Relaxed crystal structures

KLiZnO2 (I-4m2), relaxed in r2SCAN:
{"group": "I-4m2", "cell": {"a": 3.441, "c": 11.129}, "sites": [["K", "2a", 0, 0, 0], ["Li", "2c", 0, 0.5, 0.25], ["Zn", "2d", 0, 0.5, 0.75], ["O", "4e", 0, 0, 0.3373]]}

RbLi5O3 (P4/mmm), relaxed in PBE:
{"group": "P4/mmm", "cell": {"a": 3.508, "c": 8.22}, "sites": [["Rb", "1a", 0, 0, 0], ["O", "2h", 0.5, 0.5, 0.2536], ["Li", "4i", 0, 0.5, 0.3277], ["O", "1b", 0, 0, 0.5], ["Li", "1d", 0.5, 0.5, 0.5]]}

RbLiY2O4 (R3m), relaxed in r2SCAN:
{"group": "R3m", "cell": {"a": 3.444, "c": 35.518}, "sites": [["Rb", "3a", 0, 0, 0], ["Li", "3a", 0, 0, 0.1713], ["Y", "3a", 0, 0, 0.424], ["Y", "3a", 0, 0, 0.5728], ["O", "3a", 0, 0, 0.723], ["O", "3a", 0, 0, 0.1205], ["O", "3a", 0, 0, 0.8719], ["O", "3a", 0, 0, 0.2703]]}

RbLiY2O4 (P2/m), relaxed in r2SCAN:
{"group": "P2/m", "cell": {"a": 6.015, "b": 3.413, "c": 11.894, "beta": 98.56}, "sites": [["Rb", "1a", 0, 0, 0], ["Rb", "1e", 0.5, 0.5, 0], ["Li", "2m", 0.2147, 0, 0.5277], ["Y", "2m", 0.4165, 0, 0.2815], ["Y", "2n", 0.9165, 0.5, 0.2747], ["O", "2m", 0.7158, 0, 0.1779], ["O", "2n", 0.2265, 0.5, 0.1815], ["O", "2m", 0.0992, 0, 0.3739], ["O", "2n", 0.6288, 0.5, 0.3765]]}

RbLiY2O4 (R-3m), relaxed in r2SCAN:
{"group": "R-3m", "cell": {"a": 3.421, "c": 34.522}, "sites": [["Rb", "3a", 0, 0, 0], ["Li", "3b", 0, 0, 0.5], ["Y", "6c", 0, 0, 0.2383], ["O", "6c", 0, 0, 0.3946], ["O", "6c", 0, 0, 0.1285]]}

RbLiSc2O4 (R3m), relaxed in r2SCAN:
{"group": "R3m", "cell": {"a": 3.197, "c": 34.783}, "sites": [["Rb", "3a", 0, 0, 0], ["Li", "3a", 0, 0, 0.1719], ["Sc", "3a", 0, 0, 0.4244], ["Sc", "3a", 0, 0, 0.5719], ["O", "3a", 0, 0, 0.7246], ["O", "3a", 0, 0, 0.1198], ["O", "3a", 0, 0, 0.8721], ["O", "3a", 0, 0, 0.2682]]}

RbLiSc2O4 (R-3m), relaxed in r2SCAN:
{"group": "R-3m", "cell": {"a": 3.177, "c": 33.841}, "sites": [["Rb", "3a", 0, 0, 0], ["Li", "3b", 0, 0, 0.5], ["Sc", "6c", 0, 0, 0.2379], ["O", "6c", 0, 0, 0.3963], ["O", "6c", 0, 0, 0.1277]]}

RbLiTl2O4 (R3m), relaxed in r2SCAN:
{"group": "R3m", "cell": {"a": 3.422, "c": 35.338}, "sites": [["Rb", "3a", 0, 0, 0], ["Li", "3a", 0, 0, 0.1725], ["Tl", "3a", 0, 0, 0.4232], ["Tl", "3a", 0, 0, 0.5729], ["O", "3a", 0, 0, 0.7209], ["O", "3a", 0, 0, 0.1211], ["O", "3a", 0, 0, 0.87], ["O", "3a", 0, 0, 0.2721]]}

RbLi3ZnO3 (Cmme), relaxed in r2SCAN:
{"group": "Cmme", "cell": {"a": 6.845, "b": 6.848, "c": 8.081}, "sites": [["Rb", "4c", 0, 0, 0], ["Zn", "4g", 0, 0.25, 0.3486], ["Li", "4g", 0, 0.25, 0.6563], ["Li", "8l", 0.25, 0, 0.3533], ["O", "4d", 0, 0, 0.5], ["O", "8n", 0.2492, 0.25, 0.2446]]}

RbLiLa2O4 (R3m), relaxed in r2SCAN:
{"group": "R3m", "cell": {"a": 3.712, "c": 35.868}, "sites": [["Rb", "3a", 0, 0, 0], ["Li", "3a", 0, 0, 0.1707], ["La", "3a", 0, 0, 0.4235], ["La", "3a", 0, 0, 0.5734], ["O", "3a", 0, 0, 0.7212], ["O", "3a", 0, 0, 0.1206], ["O", "3a", 0, 0, 0.8716], ["O", "3a", 0, 0, 0.2717]]}

RbLiIn2O4 (R3m), relaxed in r2SCAN:
{"group": "R3m", "cell": {"a": 3.288, "c": 35.09}, "sites": [["Rb", "3a", 0, 0, 0], ["Li", "3a", 0, 0, 0.172], ["In", "3a", 0, 0, 0.4238], ["In", "3a", 0, 0, 0.5726], ["O", "3a", 0, 0, 0.7231], ["O", "3a", 0, 0, 0.1205], ["O", "3a", 0, 0, 0.8715], ["O", "3a", 0, 0, 0.2703]]}

RbLiIn2O4 (R-3m), relaxed in r2SCAN:
{"group": "R-3m", "cell": {"a": 3.265, "c": 34.176}, "sites": [["Rb", "3a", 0, 0, 0], ["Li", "3b", 0, 0, 0.5], ["In", "6c", 0, 0, 0.2385], ["O", "6c", 0, 0, 0.3945], ["O", "6c", 0, 0, 0.1287]]}
